Relaxed point defects in Ca3MgO4 (Cmmm)

Each is one defect in a periodic cell, named by the atoms that it adds and removes. Nearby atoms may have rearranged, and its site needn't be the most stable one. Unless it was free, the lattice is the bulk crystal's, which may come from another functional.

V in place of one Mg atom (Ca27Mg8O36V, charge +2, atomic moments summing to 0.9 μB), loosely relaxed in HSE06:
72
Lattice="0 9.3293 -3.3015 0 0 -9.9046 -9.9036 4.6647 0" pbc="T T T"
Ca -1.649 6.996 -11.56
O -8.296 9.327 -11.562
O -4.905 9.329 -11.558
O -1.742 9.33 -11.556
Ca -8.273 11.661 -11.546
O -3.313 2.253 -9.909
V -6.602 4.665 -9.91
Ca -3.271 4.662 -9.907
O -6.599 6.552 -9.911
O -9.887 7.071 -9.908
O -3.312 7.07 -9.91
Mg -9.898 9.318 -9.899
Mg -3.301 9.316 -9.902
Ca -0.026 9.327 -9.892
Ca -6.602 9.416 -9.905
O -9.891 11.606 -9.916
O -6.597 11.746 -9.925
O -8.041 4.661 -8.392
O -5.162 4.662 -8.389
Ca -1.651 2.331 -8.261
O -1.552 4.666 -8.254
Ca -1.645 6.995 -8.26
O -8.329 9.313 -8.279
O -4.873 9.314 -8.283
O -1.741 9.331 -8.255
Ca -8.251 11.659 -8.256
Ca -4.925 2.333 -8.248
Ca -8.268 6.996 -8.241
Ca -4.929 6.998 -8.242
O -3.309 2.276 -6.613
Mg -6.603 4.673 -6.571
Ca -3.27 4.661 -6.597
Mg -0.007 4.662 -6.61
O -6.598 6.901 -6.621
O -9.895 7.054 -6.615
O -3.306 7.055 -6.612
Ca -6.599 9.328 -6.607
Mg -3.29 9.326 -6.606
Ca -0.026 9.327 -6.62
O -9.892 11.6 -6.602
O -6.602 11.755 -6.594
Ca -1.648 2.333 -4.956
O -8.148 4.662 -4.953
O -5.049 4.663 -4.959
O -1.556 4.663 -4.959
Ca -8.253 6.996 -4.964
Ca -4.95 6.997 -4.96
Ca -1.648 7 -4.955
O -1.744 9.328 -4.961
Ca -8.271 11.658 -4.972
Ca -4.946 2.33 -4.949
O -8.328 9.342 -4.934
O -4.871 9.343 -4.934
O -3.305 2.269 -3.299
Mg -6.594 4.655 -3.345
Ca -3.269 4.661 -3.32
O -6.602 6.911 -3.289
O -9.891 7.046 -3.3
O -3.309 7.048 -3.301
Ca -6.599 9.241 -3.311
Mg -9.899 9.337 -3.314
Mg -3.3 9.336 -3.314
Ca -0.025 9.327 -3.309
O -9.887 11.583 -3.303
O -6.601 12.107 -3.304
Ca -4.932 2.331 -1.673
Ca -1.645 2.334 -1.653
O -1.553 4.664 -1.658
Ca -8.275 6.994 -1.666
Ca -4.925 6.994 -1.668
O -8.035 4.664 -1.522
O -5.16 4.664 -1.52

V in place of one Mg atom (Ca27Mg8O36V, charge +1, atomic moments summing to 1.8 μB), relaxed in HSE06:
72
Lattice="0 9.3293 -3.3015 0 0 -9.9046 -9.9036 4.6647 0" pbc="T T T"
Ca -1.648 6.996 -11.56
O -8.321 9.328 -11.564
O -4.88 9.328 -11.555
O -1.733 9.329 -11.566
Ca -8.259 11.652 -11.553
O -3.305 2.253 -9.91
V -6.6 4.664 -9.909
Ca -3.289 4.662 -9.89
O -6.599 6.737 -9.91
O -9.896 7.072 -9.908
O -3.305 7.069 -9.911
Mg -9.901 9.321 -9.905
Mg -3.297 9.325 -9.901
Ca -0.01 9.329 -9.903
Ca -6.601 9.352 -9.905
O -9.894 11.605 -9.915
O -6.597 11.728 -9.916
O -8.041 4.661 -8.38
Ca -4.938 2.334 -8.251
Ca -1.651 2.33 -8.258
O -5.076 4.662 -8.273
O -1.546 4.665 -8.256
Ca -8.257 6.999 -8.253
Ca -1.647 6.997 -8.258
O -8.336 9.316 -8.271
O -4.861 9.32 -8.268
O -1.737 9.33 -8.264
Ca -8.248 11.655 -8.262
Ca -4.948 11.658 -8.253
Ca -4.939 6.993 -8.249
O -3.302 2.26 -6.607
Mg -6.579 4.672 -6.589
Ca -3.289 4.661 -6.604
Mg -0.003 4.67 -6.609
O -6.599 6.912 -6.612
O -9.895 7.055 -6.616
O -3.302 7.069 -6.606
Ca -6.6 9.329 -6.607
Mg -3.292 9.32 -6.606
Ca -0.007 9.329 -6.611
O -9.897 11.587 -6.609
O -6.6 11.746 -6.602
Ca -1.648 2.332 -4.956
O -8.151 4.66 -4.97
O -1.559 4.663 -4.951
Ca -8.252 6.996 -4.962
Ca -4.952 7 -4.953
Ca -1.647 6.996 -4.957
O -1.749 9.328 -4.958
Ca -8.26 11.662 -4.966
Ca -4.943 11.655 -4.962
O -5.047 4.664 -4.942
O -8.34 9.335 -4.947
O -4.864 9.339 -4.943
O -3.305 2.269 -3.298
Mg -6.621 4.656 -3.325
Ca -3.284 4.661 -3.31
Mg 0.001 4.665 -3.316
O -6.602 6.93 -3.298
O -9.897 7.066 -3.306
O -3.305 7.051 -3.3
Ca -6.6 9.306 -3.311
Mg -3.298 9.334 -3.309
Ca -0.007 9.328 -3.325
O -9.894 11.585 -3.304
O -6.601 11.921 -3.305
Ca -1.646 2.334 -1.655
Ca -8.263 6.992 -1.662
Ca -4.939 7.003 -1.661
O -8.123 4.663 -1.64
O -1.562 4.664 -1.648
O -5.159 4.665 -1.533

V in place of one Mg atom (Ca27Mg8O36V, atomic moments summing to 2.6 μB), relaxed in HSE06:
72
Lattice="0 9.3293 -3.3015 0 0 -9.9046 -9.9036 4.6647 0" pbc="T T T"
Ca -1.648 6.995 -11.56
O -8.35 9.328 -11.559
O -4.851 9.328 -11.559
O -1.741 9.328 -11.561
Ca -8.249 11.661 -11.56
Ca -4.95 11.66 -11.559
O -3.301 2.26 -9.91
V -6.6 4.663 -9.909
Ca -3.307 4.664 -9.908
Mg -0.002 4.662 -9.91
O -6.6 6.937 -9.91
O -9.899 7.067 -9.908
O -3.301 7.068 -9.909
Ca -6.601 9.329 -9.909
Mg -3.303 9.329 -9.91
O -9.902 11.586 -9.91
O -6.6 11.731 -9.909
Ca -9.901 13.991 -9.906
Ca -1.65 2.331 -8.259
O -1.554 4.663 -8.26
Ca -8.248 6.996 -8.258
Ca -4.952 6.995 -8.258
Ca -1.647 6.995 -8.259
O -8.35 9.328 -8.257
O -4.852 9.327 -8.259
O -1.744 9.328 -8.259
Ca -8.253 11.661 -8.259
Ca -4.948 11.659 -8.258
O -8.155 4.663 -8.242
O -5.047 4.662 -8.24
O -3.298 2.258 -6.608
O 0.001 2.405 -6.61
Mg -6.601 4.666 -6.602
Ca -3.298 4.665 -6.606
O -6.6 6.921 -6.606
O -3.298 7.074 -6.609
Mg -9.9 9.328 -6.609
Ca -6.6 9.328 -6.607
Mg -3.299 9.328 -6.605
O -9.901 11.583 -6.606
O -6.6 11.734 -6.609
Ca -9.902 13.992 -6.609
Ca -1.648 2.33 -4.957
O -8.152 4.664 -4.956
O -5.047 4.661 -4.957
O -1.552 4.663 -4.956
Ca -8.252 6.996 -4.957
Ca -4.946 6.994 -4.956
Ca -1.648 6.996 -4.956
O -8.349 9.329 -4.957
O -4.851 9.328 -4.958
O -1.741 9.328 -4.954
Ca -8.247 11.661 -4.957
Ca -4.952 11.659 -4.957
O -3.297 2.256 -3.304
Mg -6.599 4.661 -3.311
Ca -3.298 4.665 -3.308
O -6.599 6.926 -3.305
O -9.902 7.069 -3.306
O -3.297 7.072 -3.305
Mg -9.897 9.327 -3.306
Ca -6.6 9.328 -3.306
Mg -3.294 9.33 -3.304
O -9.898 11.588 -3.306
O -6.599 11.719 -3.305
Ca -1.646 2.33 -1.654
O -8.152 4.663 -1.674
O -5.045 4.661 -1.671
O -1.554 4.662 -1.653
Ca -8.251 6.995 -1.656
Ca -4.95 6.994 -1.655
Ca -9.892 4.663 -0.006

V in place of one Mg atom (Ca27Mg8O36V, charge -3), relaxed in HSE06:
72
Lattice="0 9.3293 -3.3015 0 0 -9.9046 -9.9036 4.6647 0" pbc="T T T"
O -8.382 9.335 -11.553
Ca -8.212 11.718 -11.582
Ca -4.992 6.952 -11.51
Ca -1.65 7.003 -11.547
O -4.823 9.336 -11.541
O -1.752 9.337 -11.538
O -3.292 2.243 -9.897
O -0.009 2.432 -9.894
Ca -9.735 4.669 -9.893
V -6.6 4.67 -9.896
Ca -3.47 4.671 -9.899
Mg -0.02 4.666 -9.915
O -0.01 6.911 -9.889
O -6.607 7.118 -9.896
O -3.297 7.093 -9.897
Mg -3.321 9.33 -9.916
Ca -0.006 9.329 -9.9
Ca -6.611 9.358 -9.91
O -6.604 11.743 -9.874
Ca -1.652 2.34 -8.257
Ca -4.992 2.39 -8.279
Ca -8.214 6.96 -8.279
Ca -4.998 6.957 -8.281
Ca -1.67 6.987 -8.253
O -1.554 4.667 -8.236
O -8.364 9.345 -8.223
O -4.85 9.346 -8.232
O -1.761 9.332 -8.244
Ca -8.263 11.672 -8.244
O -8.186 4.677 -8.07
O -5.021 4.676 -8.068
O -3.294 2.253 -6.588
O -0.01 2.421 -6.59
Mg -6.605 4.66 -6.613
Ca -3.3 4.67 -6.595
O -0.007 6.915 -6.601
O -6.604 6.959 -6.573
O -3.293 7.09 -6.588
Mg -9.891 9.336 -6.597
Ca -6.602 9.334 -6.594
Mg -3.314 9.333 -6.593
O -6.601 11.709 -6.616
O -8.355 9.325 -4.957
O -4.842 9.326 -4.966
O -1.745 9.34 -4.953
Ca -4.948 2.345 -4.943
Ca -1.651 2.339 -4.944
O -8.159 4.67 -4.945
O -5.046 4.671 -4.942
O -1.538 4.674 -4.945
Ca -8.256 6.996 -4.944
Ca -4.942 6.999 -4.945
Ca -1.629 7.02 -4.936
Ca -8.207 11.713 -4.909
Ca 0 0.004 -3.291
O -3.291 2.254 -3.298
O -0.007 2.422 -3.3
Mg -6.6 4.68 -3.275
Ca -3.294 4.675 -3.29
O -6.601 6.925 -3.315
O -0.002 6.912 -3.292
O -3.29 7.094 -3.3
Mg -9.882 9.339 -3.273
Ca -6.593 9.311 -3.279
Mg -3.28 9.338 -3.273
O -6.598 11.552 -3.293
O -8.182 4.665 -1.817
O -5.016 4.664 -1.819
O -1.548 4.67 -1.651
Ca -1.65 2.337 -1.63
Ca -4.99 2.381 -1.609
Ca -8.213 6.951 -1.608

Mn in place of one Ca atom (Ca26Mg9MnO36, charge +3, atomic moments summing to 2.1 μB), loosely relaxed in r2SCAN:
72
Lattice="0 9.3293 -3.3015 0 0 -9.9046 -9.9036 4.6647 0" pbc="T T T"
O -1.451 9.336 -11.841
Ca -1.638 7.044 -11.582
O -8.415 9.326 -11.56
Ca -8.255 11.707 -11.582
O -4.805 9.327 -11.524
O 0.001 1.947 -9.908
O -3.288 2.253 -9.905
Mg -6.646 4.662 -9.919
Ca -3.313 4.667 -9.904
Mg -0.02 4.896 -9.915
O -6.622 6.909 -9.908
O 0.001 6.961 -9.916
O -3.294 7.134 -9.915
Ca -6.647 9.337 -9.92
O -6.615 11.803 -9.91
Mg -3.453 9.325 -9.773
O -8.456 4.668 -8.548
Ca -4.95 2.333 -8.254
Ca -1.634 2.308 -8.276
O -1.534 4.655 -8.304
Ca -8.274 6.968 -8.273
Ca -4.98 6.962 -8.253
O -8.389 9.319 -8.302
O -4.911 9.324 -8.254
O -1.799 9.327 -8.257
Ca -4.95 11.659 -8.254
O -5.083 4.659 -8.219
Ca -1.658 7.016 -8.249
Ca -8.249 11.68 -8.249
Mg -3.452 9.33 -6.743
Ca -0.002 0.012 -6.637
O -3.284 2.203 -6.611
O 0 2.425 -6.608
Ca -3.25 4.671 -6.605
O -6.616 6.87 -6.605
O 0.001 6.903 -6.596
O -3.283 7.128 -6.6
Mg -9.895 9.329 -6.603
Ca -6.654 9.328 -6.6
O -6.614 11.794 -6.595
Ca -9.9 13.983 -6.569
Mg -6.451 4.667 -6.464
Ca -1.652 2.31 -4.953
O -4.994 4.663 -4.952
Ca -8.245 6.974 -4.958
Ca -4.915 7.022 -4.952
O -4.819 9.326 -4.985
Ca -4.952 11.652 -4.951
O -8.103 4.664 -4.946
O -1.507 4.672 -4.912
Ca -1.629 7.023 -4.929
O -8.362 9.333 -4.893
Ca -8.265 11.679 -4.93
O -1.446 9.323 -4.664
Mg -6.448 4.673 -3.431
O -3.288 2.195 -3.294
Ca -3.251 4.661 -3.295
O -6.608 6.864 -3.294
O -9.899 7.035 -3.289
O -3.28 7.088 -3.294
Mg -9.886 9.1 -3.29
Ca -6.585 9.333 -3.292
Mg -3.253 9.335 -3.289
Mn -0.004 9.33 -3.301
O -6.613 11.745 -3.3
O -9.898 12.047 -3.299
O -5.09 4.662 -1.682
Ca -4.951 6.996 -1.651
Ca -1.646 2.282 -1.625
O -1.492 4.664 -1.645
Ca -8.261 6.949 -1.624
O -8.45 4.655 -1.36

Mn in place of one Ca atom (Ca26Mg9MnO36, charge +1, atomic moments summing to 3.9 μB), relaxed in r2SCAN:
72
Lattice="0 9.3293 -3.3015 0 0 -9.9046 -9.9036 4.6647 0" pbc="T T T"
Ca -9.871 13.973 -13.185
Ca -1.656 6.977 -11.554
O -1.745 9.317 -11.564
Ca -8.256 11.636 -11.56
Ca -4.939 11.649 -11.555
O -8.348 9.312 -11.547
O -4.869 9.317 -11.537
O -3.27 2.244 -9.908
Mg -6.639 4.62 -9.853
Ca -3.302 4.66 -9.903
O -0.001 6.92 -9.904
O -3.333 7.066 -9.907
Ca -6.63 9.342 -9.881
Mg -3.3 9.329 -9.907
O -6.6 11.735 -9.911
Ca -9.876 13.979 -9.934
Mg -9.864 9.36 -9.848
O -6.816 6.926 -9.696
O -9.683 7.061 -9.693
Ca -1.623 2.323 -8.257
O -8.145 4.663 -8.257
O -5.063 4.666 -8.255
O -1.535 4.656 -8.258
Mn -8.25 6.992 -8.258
Ca -4.976 6.998 -8.257
Ca -1.664 7.002 -8.259
O -8.359 9.325 -8.257
O -4.856 9.333 -8.253
O -1.731 9.333 -8.278
Ca -8.247 11.679 -8.256
O -6.819 6.928 -6.821
O -9.685 7.064 -6.82
Mg -6.637 4.63 -6.666
Mg -9.864 9.37 -6.661
O -3.267 2.262 -6.607
Ca -3.297 4.67 -6.611
O -0.003 6.922 -6.612
O -3.331 7.085 -6.605
Ca -6.634 9.348 -6.632
Mg -3.326 9.328 -6.611
O -6.596 11.746 -6.609
Ca -9.902 13.989 -6.605
Ca -4.947 2.344 -4.96
Ca -1.639 2.318 -4.958
O -1.536 4.637 -4.975
O -8.154 4.674 -4.967
O -5.062 4.69 -4.978
Ca -8.253 6.996 -4.971
Ca -4.959 7.005 -4.956
Ca -1.65 6.985 -4.956
O -8.349 9.321 -4.968
O -4.872 9.323 -4.983
Ca -8.252 11.657 -4.955
O -1.73 9.326 -4.929
O -3.27 2.265 -3.304
Mg -6.608 4.666 -3.303
Ca -3.3 4.665 -3.304
O -6.605 6.924 -3.305
O -0.005 6.909 -3.301
O -9.898 7.067 -3.305
O -3.331 7.064 -3.304
Mg -9.897 9.325 -3.307
Ca -6.602 9.333 -3.306
Mg -3.275 9.33 -3.298
O -6.598 11.734 -3.299
Ca -4.951 2.335 -1.652
Ca -1.64 2.315 -1.652
Ca -4.96 7.001 -1.651
O -1.537 4.631 -1.632
O -8.154 4.665 -1.641
O -5.064 4.684 -1.634
Ca -8.252 6.99 -1.639

Mn in place of one Ca atom (Ca26Mg9MnO36, charge -1, atomic moments summing to 3.9 μB), relaxed in r2SCAN:
72
Lattice="0 9.3293 -3.3015 0 0 -9.9046 -9.9036 4.6647 0" pbc="T T T"
Ca -1.617 7.035 -11.588
O -8.317 9.328 -11.57
Ca -8.291 11.687 -11.603
O -4.898 9.331 -11.541
O -1.913 9.338 -11.416
Mg -6.677 4.659 -9.982
Ca -0.03 9.325 -9.984
O -3.305 2.246 -9.892
O -0.004 2.634 -9.892
Ca -3.294 4.67 -9.898
Mg -0.013 4.685 -9.911
O -6.603 6.919 -9.911
O -0.001 6.912 -9.904
O -3.311 7.051 -9.891
Ca -6.639 9.339 -9.92
Mg -3.337 9.326 -9.919
O -6.616 11.788 -9.908
O -8.344 4.669 -8.524
Ca -4.965 2.34 -8.252
Ca -1.629 2.307 -8.275
Ca -8.292 6.972 -8.294
Ca -4.971 6.968 -8.263
O -4.86 9.321 -8.28
Ca -8.257 11.674 -8.253
Ca -4.953 11.657 -8.253
O -5.076 4.661 -8.202
O -1.572 4.684 -8.217
Ca -1.649 7.013 -8.248
O -8.338 9.341 -8.237
O -1.759 9.328 -8.19
Mg -3.392 9.327 -6.721
O -3.315 2.295 -6.59
O 0.001 2.398 -6.606
Ca -3.269 4.674 -6.595
O -6.604 6.876 -6.609
O -3.296 7.123 -6.596
Mg -9.902 9.331 -6.602
Ca -6.631 9.327 -6.611
O -9.901 11.598 -6.6
O -6.587 11.704 -6.615
Mg -6.509 4.671 -6.484
Ca -1.641 2.314 -4.952
O -1.564 4.648 -4.969
O -8.142 4.66 -5.015
Ca -8.254 6.975 -4.958
O -8.327 9.305 -4.988
O -4.824 9.325 -5.003
Ca -4.939 11.645 -4.954
O -5.04 4.665 -4.926
Ca -4.926 7.017 -4.942
Ca -1.609 7.017 -4.911
Ca -8.272 11.682 -4.931
O -1.557 9.322 -4.682
O -3.285 2.211 -3.298
Mg -6.562 4.672 -3.286
Ca -3.263 4.662 -3.285
O -6.589 6.947 -3.314
O -9.9 7.083 -3.301
O -3.296 7.08 -3.295
Mg -9.889 9.309 -3.295
Ca -6.607 9.331 -3.307
O -9.897 11.359 -3.313
O -6.596 11.752 -3.314
Ca -9.871 4.672 -3.221
Mg -3.224 9.339 -3.222
O -7.987 4.652 -1.789
O -5.003 4.656 -1.664
Ca -4.948 6.993 -1.651
Ca -1.609 2.303 -1.602
O -1.584 4.662 -1.635
Ca -8.285 6.955 -1.618
Mn -9.902 4.664 0

Mn in place of one Ca atom (Ca26Mg9MnO36, charge -3, atomic moments summing to 3.9 μB), loosely relaxed in r2SCAN:
72
Lattice="0 9.3293 -3.3015 0 0 -9.9046 -9.9036 4.6647 0" pbc="T T T"
Ca -1.599 7.067 -11.608
Ca -8.3 11.726 -11.606
O -8.32 9.325 -11.547
O -4.971 9.327 -11.538
Ca -4.951 11.659 -11.55
O -2.07 9.331 -11.438
O -3.31 2.245 -9.902
O -0.002 2.743 -9.902
Mn -9.898 4.673 -9.884
Mg -6.61 4.656 -9.905
Ca -3.249 4.662 -9.906
O -6.593 6.913 -9.899
O 0.001 6.913 -9.894
O -3.309 7.045 -9.891
Ca -6.656 9.325 -9.904
Mg -3.341 9.317 -9.875
Mg -9.9 9.394 -9.918
O -6.593 11.703 -9.887
Ca -1.604 2.27 -8.295
Ca -8.308 6.929 -8.296
Ca -4.962 6.973 -8.251
O -4.851 9.323 -8.256
O -1.777 9.329 -8.252
O -4.941 4.656 -8.245
O -1.55 4.687 -8.212
Ca -1.647 7.025 -8.248
O -8.342 9.351 -8.219
Ca -8.256 11.691 -8.249
O -7.837 4.663 -8.135
Ca 0 0.001 -6.77
O -3.314 2.284 -6.589
O -0.002 2.407 -6.591
Mg -6.566 4.664 -6.572
Ca -3.259 4.663 -6.604
O -6.59 6.946 -6.596
O -3.31 7.045 -6.609
Mg -9.903 9.328 -6.602
Ca -6.641 9.328 -6.603
Mg -3.334 9.327 -6.638
O -9.899 11.592 -6.61
O -6.59 11.707 -6.616
O -2.064 9.332 -5.075
Ca -4.951 2.333 -4.951
Ca -1.647 2.304 -4.958
O -1.563 4.643 -4.986
O -8.123 4.666 -4.954
O -5.049 4.673 -4.951
Ca -8.252 6.97 -4.959
Ca -4.939 7.023 -4.955
O -8.347 9.307 -4.996
O -4.96 9.34 -4.959
Ca -1.591 7.067 -4.905
Ca -8.299 11.725 -4.906
O -3.308 2.291 -3.319
Mg -0.001 4.589 -3.287
Mg -6.559 4.675 -3.334
Ca -3.246 4.667 -3.299
O -6.591 6.947 -3.315
O -9.902 7.078 -3.311
O -3.306 7.078 -3.308
Ca -6.651 9.329 -3.299
Mg -3.29 9.335 -3.304
O -9.898 11.23 -3.306
O -6.591 11.745 -3.305
Ca -9.901 4.664 -3.135
O -7.831 4.663 -1.772
Ca -4.95 2.337 -1.657
O -4.932 4.669 -1.665
O -1.581 4.664 -1.655
Ca -4.949 6.998 -1.651
Ca -1.605 2.267 -1.601
Ca -8.297 6.927 -1.599

Mn in place of one Ca atom (Ca26Mg9MnO36, charge +5, atomic moments summing to 3.8 μB), relaxed in r2SCAN:
72
Lattice="0 9.3293 -3.3015 0 0 -9.9046 -9.9036 4.6647 0" pbc="T T T"
O -1.411 9.334 -11.859
Ca -1.636 7.044 -11.577
O -8.411 9.331 -11.562
Ca -8.268 11.71 -11.578
O -4.794 9.327 -11.531
O -0.002 1.893 -9.905
O -3.288 2.23 -9.903
Mg -6.636 4.667 -9.915
Ca -3.306 4.665 -9.915
Mg -0.014 4.892 -9.923
O -6.621 6.894 -9.908
O 0 6.959 -9.907
O -3.296 7.134 -9.914
Ca -6.65 9.331 -9.917
O -6.615 11.809 -9.918
Mg -3.454 9.324 -9.763
O -8.501 4.669 -8.566
Ca -4.949 2.334 -8.253
Ca -1.628 2.303 -8.27
O -1.532 4.654 -8.311
Ca -8.279 6.966 -8.274
Ca -4.981 6.967 -8.251
Ca -1.66 7.016 -8.252
O -8.397 9.316 -8.297
O -4.913 9.325 -8.256
O -1.797 9.328 -8.256
Ca -8.244 11.679 -8.254
O -5.1 4.657 -8.23
Mg -3.456 9.324 -6.751
Ca -0.005 0.003 -6.624
O -3.285 2.19 -6.614
O 0 2.421 -6.598
Ca -3.251 4.669 -6.606
Mg 0.001 4.664 -6.602
O -6.62 6.857 -6.607
O -3.28 7.135 -6.598
Ca -6.648 9.325 -6.6
O -9.901 11.572 -6.608
O -6.616 11.803 -6.591
Mg -6.444 4.669 -6.455
Ca -4.95 2.332 -4.952
Ca -1.656 2.314 -4.952
O -4.986 4.668 -4.951
Ca -8.241 6.977 -4.954
Ca -4.92 7.026 -4.953
O -4.799 9.337 -4.975
Ca -4.951 11.659 -4.953
O -8.104 4.665 -4.948
O -1.506 4.677 -4.907
Ca -1.621 7.027 -4.931
O -8.368 9.339 -4.895
Ca -8.274 11.69 -4.935
O -1.4 9.324 -4.639
Mg -6.445 4.669 -3.443
O -3.286 2.183 -3.287
Ca -9.896 4.66 -3.279
Ca -3.252 4.661 -3.286
O -6.604 6.859 -3.291
O -9.901 7.034 -3.298
O -3.279 7.099 -3.298
Mg -9.886 9.101 -3.283
Ca -6.594 9.328 -3.292
Mg -3.267 9.326 -3.289
O -6.613 11.763 -3.303
O -9.899 12.1 -3.299
O -5.108 4.665 -1.673
Ca -4.949 6.996 -1.651
Ca -1.633 2.284 -1.627
O -1.488 4.661 -1.644
Ca -8.266 6.949 -1.628
O -8.489 4.658 -1.347
Mn -9.902 4.664 0

Mn in place of one Ca atom (Ca26Mg9MnO36, charge -2, atomic moments summing to 4.5 μB), loosely relaxed in r2SCAN:
72
Lattice="0 9.3293 -3.3015 0 0 -9.9046 -9.9036 4.6647 0" pbc="T T T"
Ca -1.604 7.065 -11.602
O -8.335 9.33 -11.553
Ca -8.298 11.729 -11.603
O -4.934 9.327 -11.541
Ca -4.956 11.66 -11.55
O -1.987 9.359 -11.45
Ca 0 9.316 -10.011
O -3.307 2.247 -9.904
O 0 2.663 -9.859
Mg -6.612 4.657 -9.907
Ca -3.265 4.667 -9.911
Mg -0.001 4.7 -9.913
O -6.597 6.917 -9.907
O 0 6.906 -9.898
O -3.302 7.054 -9.902
Ca -6.642 9.33 -9.91
Mg -3.33 9.322 -9.889
O -6.603 11.713 -9.898
Ca -1.639 2.312 -8.271
Ca -8.266 6.974 -8.272
Ca -4.959 6.983 -8.259
Ca -1.649 7.017 -8.252
O -4.846 9.325 -8.262
O -1.743 9.329 -8.251
Ca -8.256 11.683 -8.252
O -4.974 4.658 -8.246
O -1.557 4.687 -8.214
O -8.337 9.35 -8.223
O -7.922 4.692 -8.149
O -3.314 2.284 -6.59
Mg -6.582 4.666 -6.589
Ca -3.283 4.663 -6.599
O -6.585 6.944 -6.592
O 0.001 6.937 -6.597
O -3.316 7.046 -6.613
O -9.902 7.054 -6.609
Mg -9.902 9.328 -6.602
Ca -6.618 9.326 -6.607
Mg -3.319 9.325 -6.616
O -6.587 11.706 -6.616
O -1.978 9.301 -5.056
Ca -4.949 2.334 -4.951
Ca -1.646 2.312 -4.954
O -1.564 4.645 -4.982
O -8.157 4.666 -4.953
Ca -8.25 6.979 -4.954
O -8.343 9.308 -4.991
O -4.926 9.338 -4.959
O -5.055 4.671 -4.945
Ca -4.943 7.013 -4.946
Ca -1.635 7.021 -4.934
Ca -8.262 11.683 -4.936
O -3.297 2.276 -3.306
Mg -6.569 4.668 -3.316
Ca -3.26 4.658 -3.295
O -6.599 6.936 -3.302
O -9.9 7.086 -3.308
O -3.303 7.074 -3.298
Mg -9.9 9.293 -3.293
Ca -6.635 9.322 -3.295
Mg -3.29 9.333 -3.298
O -9.901 11.331 -3.346
O -6.594 11.743 -3.302
Ca -9.901 4.674 -3.195
O -7.915 4.635 -1.756
Ca -4.943 2.336 -1.656
O -4.967 4.668 -1.663
O -1.566 4.666 -1.653
Ca -4.951 6.998 -1.651
Ca -1.603 2.267 -1.601
Ca -8.297 6.929 -1.602
Mn 0 -0.001 0

Mn in place of one Ca atom (Ca26Mg9MnO36, charge +2, atomic moments summing to 2.9 μB), loosely relaxed in r2SCAN:
72
Lattice="0 9.3293 -3.3015 0 0 -9.9046 -9.9036 4.6647 0" pbc="T T T"
O -1.444 9.336 -11.84
Ca -1.644 7.043 -11.58
O -8.408 9.326 -11.56
Ca -8.254 11.705 -11.581
Ca -4.95 11.66 -11.557
O -4.799 9.328 -11.524
O 0.001 1.945 -9.91
O -3.29 2.255 -9.904
Mg -6.669 4.658 -9.916
Ca -3.317 4.668 -9.911
Mg -0.018 4.885 -9.916
O -6.618 6.912 -9.906
O -0.001 6.955 -9.913
O -3.294 7.126 -9.912
Ca -6.646 9.334 -9.919
O -6.613 11.802 -9.91
Mg -3.448 9.319 -9.778
O -8.461 4.669 -8.541
Ca -1.63 2.313 -8.273
O -1.539 4.661 -8.302
Ca -8.279 6.973 -8.272
Ca -4.976 6.962 -8.257
O -8.387 9.324 -8.297
O -4.907 9.324 -8.255
O -1.791 9.328 -8.257
O -5.086 4.659 -8.217
Ca -1.663 7.019 -8.247
Ca -8.248 11.684 -8.246
Mg -3.445 9.33 -6.741
O -3.288 2.205 -6.61
Ca -9.901 4.673 -6.632
Ca -3.252 4.667 -6.605
O -6.613 6.866 -6.61
O -9.902 7.072 -6.604
O -3.289 7.129 -6.594
Mg -9.902 9.329 -6.602
Ca -6.648 9.33 -6.601
Ca 0 9.32 -6.573
O -9.901 11.585 -6.602
O -6.612 11.789 -6.596
Mg -6.457 4.665 -6.466
Ca -4.95 2.331 -4.952
Ca -1.652 2.307 -4.959
O -4.994 4.668 -4.952
Ca -8.24 6.972 -4.958
O -4.815 9.332 -4.988
O -8.109 4.665 -4.947
O -1.514 4.668 -4.908
Ca -4.924 7.028 -4.948
Ca -1.622 7.019 -4.933
O -8.36 9.329 -4.902
Ca -8.27 11.678 -4.932
O -1.441 9.324 -4.666
Mg -6.451 4.676 -3.427
O -3.287 2.193 -3.295
Ca -3.256 4.662 -3.287
O -6.608 6.869 -3.293
O -9.9 7.039 -3.292
O -3.284 7.082 -3.3
Mg -9.884 9.109 -3.29
Ca -6.583 9.328 -3.291
Mg -3.232 9.336 -3.29
O -6.61 11.739 -3.302
O -9.9 12.048 -3.296
O -5.101 4.664 -1.68
Ca -4.95 6.996 -1.651
Ca -4.951 2.331 -1.649
Ca -1.645 2.286 -1.624
O -1.494 4.664 -1.645
Ca -8.258 6.949 -1.626
O -8.456 4.656 -1.366
Mn 0 -0.001 0
